Relaxed structures: Fm-3m Au(110) on Pm-3m CsPbBr3(110)

4 cells of Au(110) on 1 of CsPbBr3(110), with [1-10] along [001]; the film is strained by +1.1% and +1.1% in the plane and −1.4% along its normal. The learned potential PET-MAD placed the film on the substrate, for up to three pairs of terminations. DFT then relaxed up to 6 Å on each side of the interface, with the rest of the substrate held and the rest of the film rigid, and the same atoms of each slab alone.

The interface (32 Au, 15 Br, 5 Cs and 5 Pb atoms), relaxed in r2SCAN+rVV10:
57
Lattice="5.8804 0 0 0 8.3162 0 0 0 44.8" pbc="T T F"
Br 2.937 7.054 6.981
Pb 2.934 4.54 8.194
Br 5.876 4.296 8.591
Cs 5.878 8.3 8.765
Br 2.932 1.883 10.187
Br 2.944 5.786 10.737
Br 0 0 12.464
Pb 2.94 0 12.464
Cs 0 4.158 12.464
Br 2.94 2.079 14.543
Br 2.94 6.237 14.543
Cs 0 0 16.622
Br 0 4.158 16.622
Pb 2.94 4.158 16.622
Br 2.94 2.079 18.701
Br 2.94 6.237 18.701
Br 0 0 20.781
Pb 2.94 0 20.781
Cs 0 4.158 20.781
Br 2.94 5.76 22.401
Br 2.932 2.076 23.034
Cs 5.872 0.537 24.467
Br 5.87 4.28 24.959
Pb 2.93 4.395 25.107
Br 2.932 7.297 25.546
Au 2.912 3.786 27.906
Au 5.849 3.809 27.861
Au 2.908 7.973 28.025
Au 5.85 7.938 28.08
Au 1.426 1.754 29.181
Au 4.392 1.752 29.182
Au 1.434 5.841 29.231
Au 4.383 5.843 29.232
Au 2.902 3.802 30.742
Au 5.843 3.798 30.705
Au 2.9 7.984 30.743
Au 5.84 7.967 30.821
Au 1.43 1.746 32.131
Au 4.367 1.746 32.131
Au 1.435 5.879 32.141
Au 4.361 5.879 32.141
Au 2.896 3.814 33.602
Au 5.836 3.814 33.602
Au 2.896 7.972 33.602
Au 5.836 7.972 33.602
Au 1.427 1.733 34.983
Au 4.367 1.733 34.983
Au 1.427 5.891 34.983
Au 4.367 5.891 34.983
Au 2.896 3.81 36.571
Au 5.837 3.81 36.571
Au 2.896 7.968 36.571
Au 5.837 7.968 36.571
Au 1.427 1.731 37.779
Au 4.368 1.731 37.779
Au 1.427 5.889 37.779
Au 4.368 5.889 37.779

The slab of Pm-3m CsPbBr3(110) alone (15 Br, 5 Cs and 5 Pb atoms), relaxed in r2SCAN+rVV10:
25
Lattice="5.8804 0 0 0 8.3162 0 0 0 33.6" pbc="T T F"
Br 2.937 7.054 7.163
Pb 2.934 4.54 8.376
Br 5.876 4.296 8.773
Cs 5.878 8.3 8.947
Br 2.932 1.883 10.369
Br 2.944 5.786 10.919
Br 0 0 12.646
Pb 2.94 0 12.646
Cs 0 4.158 12.646
Br 2.94 2.079 14.725
Br 2.94 6.237 14.725
Cs 0 0 16.804
Br 0 4.158 16.804
Pb 2.94 4.158 16.804
Br 2.94 2.079 18.883
Br 2.94 6.237 18.883
Br 0 0 20.962
Pb 2.94 0 20.962
Cs 0 4.158 20.962
Br 2.939 5.789 22.68
Br 2.941 1.884 23.241
Cs 0.002 8.273 24.646
Br 0.002 4.311 24.8
Pb 2.942 4.519 25.199
Br 2.942 7.032 26.416

The strained slab of Fm-3m Au(110) alone (32 Au atoms), relaxed in r2SCAN+rVV10:
32
Lattice="5.8804 0 0 0 8.3162 0 0 0 23.04" pbc="T T F"
Au 2.929 3.829 6.612
Au 5.871 3.827 6.612
Au 2.929 7.981 6.612
Au 5.87 7.983 6.612
Au 1.456 1.744 7.826
Au 4.395 1.745 7.823
Au 1.455 5.902 7.832
Au 4.396 5.902 7.831
Au 2.903 3.812 9.408
Au 5.843 3.812 9.408
Au 2.904 7.973 9.409
Au 5.844 7.973 9.409
Au 1.428 1.732 10.77
Au 4.368 1.732 10.77
Au 1.428 5.89 10.771
Au 4.368 5.889 10.771
Au 2.892 3.81 12.257
Au 5.832 3.81 12.257
Au 2.892 7.968 12.257
Au 5.832 7.968 12.257
Au 1.423 1.729 13.638
Au 4.363 1.729 13.638
Au 1.423 5.887 13.638
Au 4.363 5.887 13.638
Au 2.892 3.806 15.225
Au 5.833 3.806 15.225
Au 2.892 7.964 15.225
Au 5.833 7.964 15.225
Au 1.423 1.727 16.433
Au 4.364 1.727 16.433
Au 1.423 5.885 16.433
Au 4.364 5.885 16.433
